Relaxed point defects in ZrW2O8 (P213)

Each is one defect in a periodic cell, named by the atoms that it adds and removes. Nearby atoms may have rearranged, and its site needn't be the most stable one. Unless it was free, the lattice is the bulk crystal's, which may come from another functional.

Zr in place of one O atom (O63W16Zr9, charge -2, atomic moments summing to 1.8 μB), loosely relaxed in r2SCAN:
88
Lattice="9.2094 9.2094 0 9.2094 0 -9.2094 0 9.2094 -9.2094" pbc="T T T"
O 16.736 16.814 -18.097
O 12.309 13.586 -16.518
Zr 11.281 11.763 -16.307
Zr 16.164 16.139 -16.135
O 10.374 9.922 -15.77
O 8.891 7.12 -15.559
O 13.24 10.939 -15.523
O 15.623 18.008 -15.473
W 10.218 8.21 -14.917
Zr 8.724 10.992 -14.575
O 10.571 12.184 -14.309
O 15.612 15.275 -14.319
O 8.975 9.195 -13.788
O 13.654 13.429 -13.767
O 15.525 10.94 -13.527
O 11.159 7.599 -13.431
O 5.495 10.213 -12.969
W 14.698 14.526 -12.952
O 8.691 11.883 -12.635
W 10.532 12.562 -12.422
O 13.457 15.597 -12.159
O 10.811 14.304 -12.123
O 10.889 5.005 -12.011
O 18.165 11.987 -12.029
O 15.649 13.367 -11.901
O 6.863 6.785 -11.708
Zr 6.802 11.35 -11.731
Zr 11.563 6.989 -11.579
Zr 11.58 16.204 -11.587
Zr 16.187 11.422 -11.518
O 11.499 11.486 -11.456
O 2.99 8.913 -11.194
O 16.575 9.363 -11.204
O 7.583 9.496 -11.038
O 14.225 11.088 -10.961
O 9.57 7.33 -10.895
O 12.028 8.881 -10.948
O 9.631 16.77 -10.937
W 7.852 7.77 -10.661
O 5.127 11.095 -10.493
W 3.758 10.044 -9.989
W 12.969 10.153 -10.04
O 7.641 12.097 -9.905
O 12.124 15.664 -9.654
O 12.011 6.25 -9.582
O 7.559 2.58 -9.537
O 9.458 14.111 -9.438
O 13.95 9.167 -9.035
O 7.405 7.441 -8.95
O 4.524 8.905 -8.945
O 2.628 10.879 -8.846
O 12.059 11.134 -8.824
W 8.441 13.026 -8.562
O 9.962 3.606 -8.364
W 8.204 3.324 -7.964
W 12.475 6.081 -7.863
W 3.305 6.176 -7.91
O 7.38 14.191 -7.658
O 14.175 6.559 -7.619
O 9.631 12.099 -7.551
O 5.076 6.345 -7.549
O 12.019 13.721 -7.46
O 7.675 4.942 -7.306
O 6.748 11.519 -7.106
Zr 6.963 6.923 -6.936
O 11.442 7.116 -6.905
O 2.351 7.327 -6.923
Zr 11.677 11.733 -6.881
O 7.167 2.192 -6.755
O 11.084 9.771 -6.451
O 8.834 7.619 -6.442
O 6.158 8.836 -6.373
O 4.372 2.143 -6.288
W 5.782 10.572 -6.017
W 5.811 1.189 -5.522
W 10.144 8.522 -5.535
O 6.543 6.362 -4.987
O 4.261 4.878 -4.88
O 10.972 12.245 -4.943
O 9.191 9.517 -4.504
O 11.085 7.579 -4.297
W 5.436 5.525 -3.807
W 1.433 3.274 -3.203
O 6.109 4.007 -3.07
O 4.342 6.545 -2.763
O 2.564 2.333 -2.271
O 6.998 6.51 -2.308
W 7.876 7.74 -1.425

Zr in place of one O atom (O63W16Zr9, charge +3, atomic moments summing to 0.9 μB), loosely relaxed in r2SCAN:
88
Lattice="9.2094 9.2094 0 9.2094 0 -9.2094 0 9.2094 -9.2094" pbc="T T T"
O 16.668 16.898 -18.175
O 14.417 15.395 -17.011
Zr 16.359 16.023 -16.353
Zr 11.517 11.651 -15.877
O 12.316 13.609 -15.864
O 15.56 17.837 -15.658
O 8.919 7.319 -15.564
O 13.554 11.074 -15.475
O 10.931 9.785 -15.28
W 10.062 8.35 -14.539
O 15.67 15.083 -14.541
Zr 12.004 14.628 -13.905
O 11.074 12.657 -13.755
O 8.884 9.139 -13.58
O 6.363 10.723 -13.617
O 11.019 7.496 -13.275
W 14.84 14.83 -12.995
O 13.205 15.722 -12.438
O 15.101 13.253 -12.285
O 8.746 11.972 -12.249
O 17.945 12.152 -12.208
O 10.882 4.91 -12.035
W 10.411 12.544 -11.939
O 11.093 14.298 -11.885
O 6.445 6.905 -11.706
Zr 6.747 11.486 -11.728
Zr 16.057 11.441 -11.586
Zr 11.422 6.831 -11.367
O 11.42 11.293 -11.331
O 16.712 9.542 -11.198
Zr 11.566 16.292 -11.22
O 7.374 9.531 -11.056
O 14.153 10.89 -11.063
O 9.326 7.351 -11.014
O 4.845 11.24 -10.999
O 9.576 16.66 -10.876
O 11.974 8.704 -10.777
W 7.638 7.821 -10.696
O 2.931 8.915 -10.69
W 12.978 9.998 -9.986
O 9.682 13.075 -10.032
W 3.721 10.364 -9.882
O 7.328 11.935 -9.787
O 7.352 2.882 -9.712
O 9.328 4.679 -9.421
O 11.835 6.21 -9.355
O 12.022 15.497 -9.389
O 7.293 7.512 -8.984
O 14.033 9.087 -8.984
O 4.846 9.561 -8.869
O 12.092 11.004 -8.771
W 8.528 12.681 -8.683
O 2.794 11.31 -8.616
W 8.346 3.727 -8.392
O 8.02 14.274 -8.018
W 12.662 5.935 -7.798
W 3.243 5.985 -7.656
O 9.658 11.773 -7.614
O 7.468 5.006 -7.459
O 4.981 6.363 -7.487
O 9.653 2.933 -7.362
O 12.025 13.49 -7.29
O 7.051 11.772 -7.189
O 7.058 2.182 -7.117
Zr 6.92 6.952 -6.926
Zr 11.574 11.472 -6.834
O 2.327 7.097 -6.681
O 6.453 8.968 -6.536
O 8.924 7.351 -6.443
O 11.04 9.502 -6.383
O 13.534 10.859 -6.393
O 11.777 6.747 -6.316
W 6.098 10.691 -6.161
W 6.032 1.17 -6.138
W 10.118 8.267 -5.443
O 6.371 6.509 -5.022
O 4.284 4.773 -4.903
O 11.006 12.009 -4.877
O 6.547 10.962 -4.456
O 9.138 9.244 -4.439
O 10.914 7.247 -4.075
W 5.348 5.573 -3.821
W 1.291 3.201 -3.193
O 6.211 4.175 -3.039
O 4.154 6.439 -2.746
O 6.86 6.749 -2.407
O 2.156 2.188 -2.066
W 7.834 7.857 -1.493

Zr in place of one O atom (O63W16Zr9, charge +1, atomic moments summing to 2.7 μB), loosely relaxed in r2SCAN:
88
Lattice="9.2094 9.2094 0 9.2094 0 -9.2094 0 9.2094 -9.2094" pbc="T T T"
O 14.394 15.412 -17.067
Zr 16.36 15.939 -16.355
O 12.358 13.626 -15.886
Zr 11.495 11.709 -15.733
O 15.528 17.816 -15.671
O 8.937 7.374 -15.621
O 13.531 11.048 -15.414
O 10.91 9.798 -15.235
O 15.711 15.06 -14.588
W 10.042 8.35 -14.534
Zr 11.984 14.607 -13.883
O 11.091 12.666 -13.794
O 6.316 10.674 -13.619
O 8.856 9.088 -13.538
O 10.999 7.436 -13.301
W 14.786 14.862 -13.045
O 13.189 15.763 -12.407
O 8.712 11.997 -12.321
O 15.298 13.298 -12.27
O 18.007 12.118 -12.222
O 10.945 4.87 -12.005
O 11.059 14.324 -11.891
Zr 6.757 11.488 -11.754
W 10.364 12.556 -11.801
O 6.462 6.88 -11.67
Zr 16.052 11.529 -11.622
Zr 11.411 6.835 -11.377
O 11.512 11.313 -11.394
O 16.69 9.554 -11.224
Zr 11.56 16.295 -11.219
O 14.173 10.913 -11.071
O 9.331 7.326 -11.03
O 7.352 9.542 -11.046
O 4.843 11.234 -10.967
O 9.57 16.703 -10.858
O 11.944 8.727 -10.841
W 7.641 7.819 -10.704
O 2.973 8.882 -10.543
W 12.935 10.041 -10.052
O 9.698 12.875 -10.027
W 3.754 10.375 -9.794
O 7.255 12.044 -9.842
O 7.402 2.851 -9.697
O 9.355 4.671 -9.387
O 11.805 6.263 -9.36
O 12.011 15.457 -9.385
O 7.306 7.518 -8.976
O 16.627 7.701 -8.981
O 13.958 9.106 -9.033
O 4.929 9.648 -8.768
O 12.063 11.03 -8.804
O 2.824 11.326 -8.552
W 8.449 12.605 -8.608
W 8.363 3.706 -8.376
O 8 14.268 -7.959
W 12.641 5.965 -7.803
W 3.247 5.976 -7.656
O 7.456 4.982 -7.457
O 4.992 6.354 -7.516
O 9.657 11.754 -7.546
O 9.662 2.922 -7.334
O 12.019 13.486 -7.278
O 7.019 11.754 -7.232
O 7.086 2.151 -7.107
Zr 6.936 6.939 -6.954
Zr 11.568 11.461 -6.853
O 2.35 7.115 -6.695
O 8.926 7.338 -6.468
O 6.441 8.943 -6.517
O 11.075 9.477 -6.419
O 13.541 10.858 -6.44
O 11.727 6.746 -6.32
W 6.027 1.141 -6.152
W 6.074 10.67 -6.175
W 10.135 8.255 -5.474
O 6.387 6.521 -5.037
O 4.233 4.897 -4.948
O 11.087 11.963 -4.852
O 9.146 9.27 -4.511
O 6.569 10.949 -4.494
O 10.911 7.3 -4.066
W 5.337 5.611 -3.84
W 1.348 3.162 -3.176
O 6.139 4.159 -3.113
O 4.165 6.48 -2.739
O 6.866 6.745 -2.425
O 2.171 2.138 -2.029
W 7.815 7.879 -1.497

Zr in place of one O atom (O63W16Zr9, charge +5, atomic moments summing to 0.7 μB), loosely relaxed in r2SCAN:
88
Lattice="9.2094 9.2094 0 9.2094 0 -9.2094 0 9.2094 -9.2094" pbc="T T T"
O 14.396 15.343 -16.994
Zr 16.361 16.032 -16.343
O 12.293 13.566 -15.991
Zr 11.453 11.495 -15.929
O 15.567 17.817 -15.661
O 8.911 7.211 -15.512
O 13.542 11.114 -15.518
O 10.83 9.733 -15.231
W 10.036 8.25 -14.481
O 15.636 15.072 -14.523
Zr 11.852 14.567 -13.915
O 11.022 12.694 -13.785
O 15.732 11.043 -13.681
O 6.349 10.682 -13.632
O 8.85 8.958 -13.471
O 11.058 7.419 -13.257
W 14.921 14.923 -12.913
O 13.206 15.609 -12.57
O 8.757 11.874 -12.276
O 15.143 13.329 -12.254
O 17.943 12.18 -12.195
O 10.91 4.902 -11.941
W 10.366 12.505 -11.865
O 11.132 14.278 -11.924
O 6.612 6.895 -11.754
Zr 6.725 11.485 -11.766
Zr 16.063 11.455 -11.574
Zr 11.513 6.824 -11.356
O 11.404 11.234 -11.377
O 16.661 9.547 -11.175
Zr 11.475 16.263 -11.208
O 7.423 9.559 -11.017
O 14.151 10.96 -11.037
O 4.847 11.239 -10.973
O 9.459 7.456 -10.917
O 2.981 8.868 -10.933
O 9.556 16.68 -10.851
W 7.759 7.872 -10.671
O 12.086 8.668 -10.709
O 9.687 13.043 -10.077
W 3.695 10.275 -9.971
W 13.021 10.029 -9.943
O 7.329 11.964 -9.834
O 7.348 2.928 -9.709
O 9.313 4.736 -9.39
O 12.005 15.546 -9.4
O 11.91 6.117 -9.302
O 7.356 7.55 -8.986
O 16.63 7.687 -8.951
O 4.787 9.387 -8.998
O 14.107 9.188 -8.91
O 12.067 11.008 -8.759
W 8.492 12.672 -8.675
O 2.735 11.114 -8.635
W 8.33 3.765 -8.383
O 8.015 14.284 -8.06
W 12.652 5.895 -7.717
W 3.238 6.02 -7.663
O 9.665 11.806 -7.63
O 4.972 6.419 -7.495
O 9.652 2.949 -7.374
O 7.459 5.045 -7.438
O 12.042 13.523 -7.31
O 7.058 11.811 -7.236
O 7.043 2.189 -7.111
Zr 6.897 6.987 -6.932
Zr 11.581 11.525 -6.817
O 2.308 7.108 -6.678
O 6.432 9.03 -6.545
O 11.957 6.901 -6.403
O 8.914 7.441 -6.445
O 13.514 10.856 -6.389
O 10.976 9.575 -6.28
W 6.014 1.159 -6.157
W 6.092 10.748 -6.177
W 10.024 8.357 -5.373
O 6.403 6.556 -5.022
O 4.305 4.821 -4.942
O 11.002 12.084 -4.869
O 9.038 9.273 -4.323
O 10.849 7.162 -4.151
W 5.383 5.582 -3.851
W 1.293 3.216 -3.17
O 6.254 4.167 -3.107
O 4.211 6.42 -2.728
O 6.86 6.747 -2.397
O 2.146 2.149 -2.081
W 7.799 7.869 -1.475

Zr in place of one O atom (O63W16Zr9, charge -1, atomic moments summing to 2.7 μB), loosely relaxed in r2SCAN:
88
Lattice="9.2094 9.2094 0 9.2094 0 -9.2094 0 9.2094 -9.2094" pbc="T T T"
O 16.708 16.774 -18.091
O 12.32 13.616 -16.522
Zr 11.318 11.789 -16.306
Zr 16.169 16.048 -16.152
O 10.371 9.976 -15.757
O 8.863 7.166 -15.59
O 13.265 10.974 -15.537
O 15.539 17.991 -15.429
W 10.192 8.244 -14.914
Zr 8.771 11.039 -14.569
O 10.582 12.212 -14.305
O 15.599 15.275 -14.32
O 8.946 9.232 -13.795
O 13.638 13.437 -13.76
O 15.528 10.945 -13.524
O 11.144 7.627 -13.441
O 5.504 10.263 -13.052
W 14.685 14.528 -12.943
O 8.702 11.882 -12.63
W 10.549 12.559 -12.402
O 10.809 14.298 -12.09
O 13.444 15.592 -12.141
O 10.898 5.005 -12.021
O 18.168 12.002 -12.036
O 15.631 13.362 -11.899
O 6.849 6.774 -11.712
Zr 6.803 11.337 -11.717
Zr 11.56 6.997 -11.593
Zr 11.565 16.201 -11.586
Zr 16.199 11.429 -11.519
O 11.527 11.491 -11.438
O 2.944 8.914 -11.186
O 16.61 9.382 -11.166
O 7.583 9.481 -11.073
O 12.04 8.886 -10.956
O 9.559 7.312 -10.91
O 14.252 11.07 -10.936
O 9.611 16.718 -10.925
W 7.845 7.757 -10.672
O 5.13 11.04 -10.515
W 3.737 10.031 -9.987
W 12.976 10.147 -10.031
O 7.618 12.029 -9.875
O 12.015 6.274 -9.593
O 12.109 15.662 -9.632
O 7.583 2.596 -9.53
O 9.428 14.028 -9.447
O 7.398 7.442 -8.955
O 13.939 9.146 -9.021
O 4.479 8.878 -8.94
O 2.634 10.897 -8.84
O 12.078 11.132 -8.802
W 8.429 12.957 -8.543
O 9.968 3.631 -8.364
W 8.215 3.364 -7.974
W 12.477 6.108 -7.874
W 3.296 6.188 -7.896
O 14.184 6.569 -7.625
O 7.392 14.154 -7.633
O 5.056 6.352 -7.533
O 9.648 12.05 -7.546
O 12.005 13.733 -7.456
O 7.674 4.961 -7.302
O 6.787 11.534 -7.1
Zr 6.964 6.958 -6.938
O 11.444 7.139 -6.915
O 2.336 7.331 -6.909
Zr 11.666 11.733 -6.878
O 7.186 2.183 -6.779
O 8.831 7.648 -6.439
O 6.155 8.857 -6.384
O 11.117 9.783 -6.42
O 4.416 2.157 -6.277
W 5.799 10.594 -6.02
W 5.848 1.189 -5.606
W 10.15 8.532 -5.526
O 6.535 6.349 -5.012
O 4.297 4.804 -4.896
O 10.991 12.243 -4.944
O 9.203 9.527 -4.492
O 11.074 7.567 -4.294
W 5.443 5.499 -3.823
W 1.443 3.276 -3.202
O 6.15 3.997 -3.063
O 4.316 6.509 -2.809
O 2.565 2.335 -2.26
O 6.96 6.545 -2.335
W 7.86 7.734 -1.418

Zr in place of one W atom (O64W15Zr9, charge -2), loosely relaxed in r2SCAN:
88
Lattice="9.2094 9.2094 0 9.2094 0 -9.2094 0 9.2094 -9.2094" pbc="T T T"
O 16.642 16.744 -18.077
O 14.172 15.612 -16.758
O 12.143 13.487 -16.623
Zr 11.545 11.546 -16.085
Zr 16.115 16.141 -16.117
O 10.994 9.62 -15.652
O 8.819 7.42 -15.55
O 15.487 18.078 -15.573
O 13.485 11.007 -15.489
W 10.095 8.376 -14.673
O 15.623 15.51 -14.3
O 11.004 12.143 -14.144
O 13.714 13.714 -13.915
O 9.125 9.389 -13.677
O 11.092 7.485 -13.462
O 6.347 10.936 -13.511
O 15.61 10.873 -13.46
W 14.724 14.724 -12.905
W 10.596 12.449 -12.423
O 10.935 4.909 -12.07
O 8.877 12.079 -12.139
O 18.076 12.056 -12.149
O 13.33 15.622 -12.118
O 15.508 13.33 -12.005
O 10.875 14.168 -12.016
O 6.675 6.675 -11.744
Zr 11.454 6.9 -11.49
Zr 6.927 11.455 -11.521
Zr 16.14 11.512 -11.517
Zr 11.511 16.114 -11.489
O 11.596 11.439 -11.412
O 12.156 8.813 -11.062
O 7.477 9.669 -11.077
O 2.87 8.817 -11
O 16.741 9.553 -10.989
O 9.67 7.351 -10.936
O 14.228 11.033 -10.927
O 4.956 11.096 -10.931
O 9.551 16.638 -10.889
Zr 7.773 7.775 -10.647
W 12.98 10.055 -10.054
W 3.745 10.095 -10.043
O 7.422 2.869 -9.604
O 7.36 12.151 -9.606
O 12.056 15.489 -9.551
O 12.076 6.281 -9.541
O 9.389 4.742 -9.299
O 9.393 13.964 -9.338
O 4.739 9.125 -9.029
O 13.965 9.086 -9.025
O 7.348 7.488 -8.751
O 11.964 10.937 -8.825
O 2.764 10.996 -8.803
W 8.366 12.98 -8.366
W 8.377 3.748 -8.328
W 3.207 5.968 -7.825
W 12.451 5.999 -7.823
O 4.913 6.348 -7.488
O 9.597 11.969 -7.482
O 9.619 2.771 -7.426
O 12.091 13.457 -7.441
O 7.492 14.229 -7.389
O 7.486 4.959 -7.33
O 6.993 2.355 -7.026
Zr 6.901 6.93 -6.967
O 7.011 11.597 -6.977
O 2.19 6.994 -6.853
Zr 11.502 11.503 -6.92
O 11.447 7.014 -6.821
O 10.937 9.599 -6.451
O 8.817 7.359 -6.269
O 6.28 8.879 -6.344
O 13.457 10.983 -6.334
W 5.967 1.387 -6.007
W 5.997 10.597 -5.971
W 10.056 8.366 -5.44
O 6.4 6.344 -4.994
O 10.982 12.092 -4.966
O 4.418 4.423 -4.795
O 9.084 9.39 -4.453
O 11.034 7.491 -4.193
W 5.418 5.421 -3.794
W 1.386 3.205 -3.246
O 4.216 6.4 -2.871
O 6.339 4.217 -2.815
O 6.828 6.834 -2.378
O 2.354 2.182 -2.222
W 7.831 7.832 -1.38

Zr in place of one W atom (O64W15Zr9, charge -1, atomic moments summing to 0.8 μB), loosely relaxed in r2SCAN:
88
Lattice="9.2094 9.2094 0 9.2094 0 -9.2094 0 9.2094 -9.2094" pbc="T T T"
O 16.652 16.769 -18.078
O 14.141 15.625 -16.752
O 12.147 13.483 -16.589
Zr 16.092 16.156 -16.16
Zr 11.521 11.528 -16.096
O 10.929 9.613 -15.656
O 15.497 18.1 -15.614
O 8.768 7.38 -15.487
O 13.458 10.985 -15.488
W 10.077 8.347 -14.661
O 15.492 15.627 -14.285
O 11.003 12.128 -14.138
O 13.862 13.489 -13.878
O 9.135 9.34 -13.622
O 11.107 7.45 -13.476
O 6.366 10.931 -13.532
O 15.603 10.986 -13.444
W 14.685 14.704 -12.953
W 10.611 12.422 -12.413
O 18.053 12.116 -12.175
O 13.365 15.671 -12.213
O 10.931 4.925 -12.054
O 8.905 12.009 -12.1
O 10.908 14.149 -12.013
O 6.946 6.379 -11.795
O 15.46 13.44 -11.812
Zr 11.507 6.908 -11.5
Zr 6.934 11.395 -11.528
Zr 16.168 11.508 -11.489
Zr 11.479 16.117 -11.504
O 11.636 11.418 -11.426
O 12.262 8.801 -11.094
O 7.352 9.523 -11.147
O 2.903 8.793 -11.018
O 16.747 9.571 -10.998
O 4.948 11.111 -10.941
O 14.253 11.081 -10.916
O 9.567 16.659 -10.879
O 9.765 7.488 -10.847
Zr 7.861 7.723 -10.604
W 3.742 10.1 -10.056
W 13.013 10.07 -10.06
O 7.448 2.913 -9.61
O 7.394 12.073 -9.617
O 12.095 15.472 -9.6
O 12.071 6.257 -9.548
O 9.332 4.855 -9.26
O 9.331 13.991 -9.345
O 4.744 9.149 -9.034
O 14.017 9.126 -9.028
O 7.336 7.463 -8.762
O 11.957 10.913 -8.834
O 2.746 10.989 -8.816
W 8.335 12.98 -8.37
W 8.354 3.808 -8.305
W 3.187 5.979 -7.852
W 12.425 5.992 -7.824
O 4.874 6.401 -7.462
O 9.587 12.008 -7.485
O 12.097 13.466 -7.463
O 9.614 2.839 -7.425
O 7.431 14.232 -7.4
O 7.432 4.988 -7.299
O 6.981 2.381 -7.048
O 6.973 11.618 -6.988
O 2.122 6.99 -6.917
Zr 6.861 6.961 -6.933
Zr 11.5 11.512 -6.933
O 11.413 7.011 -6.833
O 10.92 9.613 -6.452
O 8.786 7.396 -6.285
O 6.289 8.916 -6.288
O 13.448 10.989 -6.341
W 5.964 1.402 -6.029
W 5.977 10.639 -5.948
W 10.039 8.378 -5.447
O 6.397 6.33 -4.983
O 10.978 12.121 -4.979
O 4.444 4.373 -4.789
O 9.078 9.4 -4.447
O 11.005 7.476 -4.2
W 5.441 5.368 -3.788
W 1.377 3.226 -3.259
O 6.39 4.17 -2.828
O 4.244 6.329 -2.839
O 6.855 6.833 -2.368
O 2.32 2.171 -2.242
W 7.843 7.848 -1.38

W in place of one O atom (O63W17Zr8, charge +2), loosely relaxed in r2SCAN:
88
Lattice="9.2094 9.2094 0 9.2094 0 -9.2094 0 9.2094 -9.2094" pbc="T T T"
O 16.63 16.729 -18.077
O 14.224 15.61 -16.9
Zr 11.578 11.583 -16.052
Zr 16.191 16.016 -16.148
O 12.066 13.911 -15.876
O 10.995 9.74 -15.56
O 8.836 7.39 -15.468
O 13.569 11.136 -15.489
O 15.516 17.935 -15.537
W 10.09 8.415 -14.629
O 15.466 15.066 -14.472
O 11.466 12.372 -14.003
O 9.073 9.405 -13.67
W 12.058 14.281 -13.656
O 6.488 10.852 -13.551
O 11.04 7.557 -13.354
W 14.501 14.646 -12.99
O 8.971 12.111 -12.268
O 15.19 13.136 -12.294
O 13.129 15.679 -12.306
O 18.003 11.991 -12.16
W 10.738 12.484 -12.198
O 10.719 4.979 -12.038
O 10.934 14.34 -11.894
O 6.501 6.71 -11.738
Zr 7.017 11.493 -11.635
Zr 11.422 6.847 -11.45
Zr 16.059 11.426 -11.549
Zr 11.388 16.368 -11.378
O 11.643 11.431 -11.177
O 9.325 7.29 -11.065
O 7.375 9.424 -11.125
O 2.833 8.999 -10.998
O 16.643 9.504 -11
O 5.049 11.12 -11
O 14.198 10.835 -10.927
O 9.438 16.611 -10.929
O 11.931 8.71 -10.791
W 7.618 7.699 -10.745
W 3.763 10.302 -10.055
W 12.978 9.934 -9.928
O 7.378 2.903 -9.677
O 7.535 11.912 -9.707
O 9.562 13.695 -9.555
O 12.005 15.667 -9.559
O 11.965 6.024 -9.501
O 9.316 4.744 -9.375
O 7.284 7.415 -9.014
O 13.999 8.914 -8.997
O 4.676 9.261 -9.044
O 2.975 11.35 -8.752
O 12.127 10.883 -8.645
W 8.51 12.85 -8.484
W 8.355 3.739 -8.373
W 3.2 6.072 -7.834
W 12.477 6.128 -7.791
O 4.93 6.41 -7.562
O 7.67 14.212 -7.621
O 9.712 11.94 -7.486
O 9.7 2.904 -7.424
O 7.467 4.984 -7.399
O 12.076 13.568 -7.439
O 7.087 2.223 -7.091
O 11.619 7.45 -7.056
Zr 6.878 6.918 -6.957
O 7.088 11.608 -7.042
O 2.255 7.105 -6.8
Zr 11.61 11.587 -6.795
O 8.841 7.5 -6.471
O 6.294 8.876 -6.537
O 13.558 10.951 -6.276
O 10.875 9.744 -6.199
W 6.064 10.594 -6.064
W 6.064 1.274 -6.039
W 10.157 8.249 -5.487
O 6.366 6.371 -5.046
O 11.016 12.178 -4.872
O 4.434 4.464 -4.819
O 11.158 6.997 -4.485
O 6.524 10.756 -4.344
O 9.328 8.923 -4.139
W 5.402 5.441 -3.795
W 1.299 3.244 -3.181
O 6.336 4.164 -2.887
O 4.091 6.336 -2.877
O 6.681 6.777 -2.365
O 2.327 2.324 -2.11
W 7.709 7.792 -1.395

W in place of one O atom (O63W17Zr8, charge +4, atomic moments summing to 1.7 μB), loosely relaxed in r2SCAN:
88
Lattice="9.2094 9.2094 0 9.2094 0 -9.2094 0 9.2094 -9.2094" pbc="T T T"
O 14.217 15.629 -16.885
Zr 16.277 16.076 -16.278
Zr 11.498 11.635 -15.831
O 12.178 13.874 -15.803
O 8.884 7.299 -15.566
O 15.575 17.887 -15.597
O 13.595 11.265 -15.426
O 10.932 9.805 -15.329
W 10.075 8.338 -14.598
O 15.605 15.008 -14.554
O 11.302 12.534 -13.688
W 12.212 14.235 -13.65
O 8.919 9.14 -13.63
O 6.346 10.748 -13.597
O 11.05 7.495 -13.339
W 14.766 14.729 -12.996
O 13.195 15.648 -12.422
O 8.807 11.914 -12.234
O 17.997 11.985 -12.167
O 15.283 13.211 -12.239
O 10.688 4.967 -11.999
O 11.131 14.254 -11.909
O 6.516 6.731 -11.698
Zr 6.774 11.428 -11.695
Zr 11.311 16.489 -11.651
W 10.372 12.525 -11.644
Zr 16.086 11.412 -11.488
Zr 11.43 6.826 -11.42
O 11.411 11.215 -11.219
O 7.334 9.43 -11.113
O 9.363 7.359 -11.031
O 14.166 10.872 -10.964
O 2.781 8.983 -10.879
O 4.921 11.125 -10.877
O 9.404 16.367 -10.929
W 7.656 7.74 -10.708
O 12.068 8.594 -10.622
O 9.683 13.039 -9.96
W 12.985 9.996 -9.879
W 3.645 10.288 -9.9
O 7.413 11.858 -9.767
O 11.944 15.736 -9.675
O 7.415 2.894 -9.643
O 12.007 5.899 -9.453
O 9.326 4.767 -9.335
O 7.369 7.506 -8.97
O 16.553 7.61 -8.957
O 4.619 9.269 -8.928
O 14.067 9.188 -8.819
O 12.064 11.006 -8.686
O 2.822 11.266 -8.559
W 8.42 12.673 -8.523
W 8.352 3.794 -8.32
W 3.187 6.195 -7.97
O 7.874 14.288 -8.028
W 12.488 6.09 -7.763
O 4.939 6.519 -7.679
O 9.707 11.988 -7.496
O 12.034 13.684 -7.527
O 7.468 5.088 -7.399
O 9.672 3.022 -7.286
O 7.117 11.79 -7.173
O 7.057 2.255 -7.066
O 11.554 7.454 -7.114
Zr 6.815 7.005 -6.943
O 2.268 7.238 -6.914
Zr 11.667 11.743 -6.802
O 6.286 9.033 -6.547
O 13.517 10.899 -6.358
O 10.825 9.801 -6.262
O 8.776 7.718 -6.183
W 6.023 1.226 -6.115
W 6.097 10.75 -6.11
W 10.369 8.23 -5.567
O 6.268 6.432 -5.083
O 4.369 4.469 -4.937
O 11.054 12.148 -4.847
O 11.265 6.718 -4.713
O 6.592 10.911 -4.419
W 5.328 5.418 -3.878
O 10.201 8.698 -3.844
W 1.299 3.229 -3.155
O 6.264 4.125 -2.996
O 4.058 6.266 -2.887
O 6.655 6.744 -2.418
O 2.273 2.335 -2.018
O 7.527 9.461 -1.992
W 7.719 7.751 -1.492

W in place of one O atom (O63W17Zr8, charge -2), loosely relaxed in r2SCAN:
88
Lattice="9.2094 9.2094 0 9.2094 0 -9.2094 0 9.2094 -9.2094" pbc="T T T"
O 16.797 16.808 -18.09
O 14.165 15.847 -16.698
O 12.127 13.447 -16.251
Zr 11.532 11.417 -16.134
Zr 16.185 16.111 -16.108
O 13.551 10.905 -15.7
O 15.576 18.03 -15.487
O 10.925 9.579 -15.432
O 8.854 7.224 -15.297
O 15.393 15.263 -14.475
W 10.122 8.251 -14.437
W 12.147 13.974 -14.193
O 11.454 11.987 -14.077
O 15.527 10.739 -13.559
O 6.383 10.942 -13.615
O 9.096 9.207 -13.439
O 11.137 7.427 -13.203
W 14.225 14.612 -13.193
O 10.889 14.198 -12.516
W 10.622 12.265 -12.368
O 8.849 11.951 -12.262
O 15.006 13.141 -12.334
O 17.942 12.175 -12.208
O 10.858 4.962 -11.862
O 13.687 15.884 -11.936
Zr 11.684 16.048 -11.8
O 7.31 6.598 -11.676
Zr 15.994 11.537 -11.656
Zr 6.92 11.391 -11.616
O 11.541 11.283 -11.267
O 2.893 8.802 -11.106
O 7.411 9.432 -11.09
O 16.759 9.575 -11.051
O 4.949 11.052 -11.076
Zr 11.618 6.729 -10.999
O 9.635 16.677 -11.015
O 14.183 10.95 -10.914
O 9.747 7.605 -10.648
W 7.955 7.769 -10.598
O 12.34 8.624 -10.526
W 3.739 10.05 -10.143
W 13.064 10.101 -9.786
O 7.33 2.902 -9.719
O 7.407 11.9 -9.687
O 9.276 13.893 -9.689
O 11.997 15.468 -9.697
O 9.3 4.7 -9.381
O 11.91 5.974 -9.184
O 4.773 9.097 -9.153
O 7.406 7.398 -8.921
O 2.737 10.882 -8.847
O 11.989 11.089 -8.713
O 14.178 9.504 -8.61
W 8.348 12.981 -8.559
W 8.319 3.682 -8.407
W 3.223 6.078 -7.966
O 4.951 6.452 -7.655
O 7.411 14.252 -7.688
O 9.593 2.729 -7.494
O 9.65 12.256 -7.538
O 12.179 13.59 -7.454
O 7.451 4.918 -7.394
W 12.452 6.171 -7.321
O 6.904 2.317 -7.134
O 7.085 11.606 -7.014
Zr 6.904 6.85 -6.946
O 2.231 7.078 -6.934
O 11.484 7.563 -6.876
Zr 11.503 11.704 -6.83
O 6.377 8.832 -6.553
O 10.619 9.928 -6.459
O 8.819 7.332 -6.378
O 13.378 10.948 -6.232
W 5.923 1.329 -6.083
W 6.047 10.535 -6.105
W 9.93 8.521 -5.535
O 6.334 6.354 -5.018
O 10.949 12.324 -4.9
O 4.417 4.48 -4.613
O 8.788 9.377 -4.564
O 11.001 7.82 -4.269
W 5.474 5.454 -3.667
W 1.278 3.3 -3.177
O 6.421 4.168 -2.81
O 4.26 6.312 -2.612
O 6.896 6.825 -2.384
O 2.215 2.185 -2.222
W 7.937 7.865 -1.426
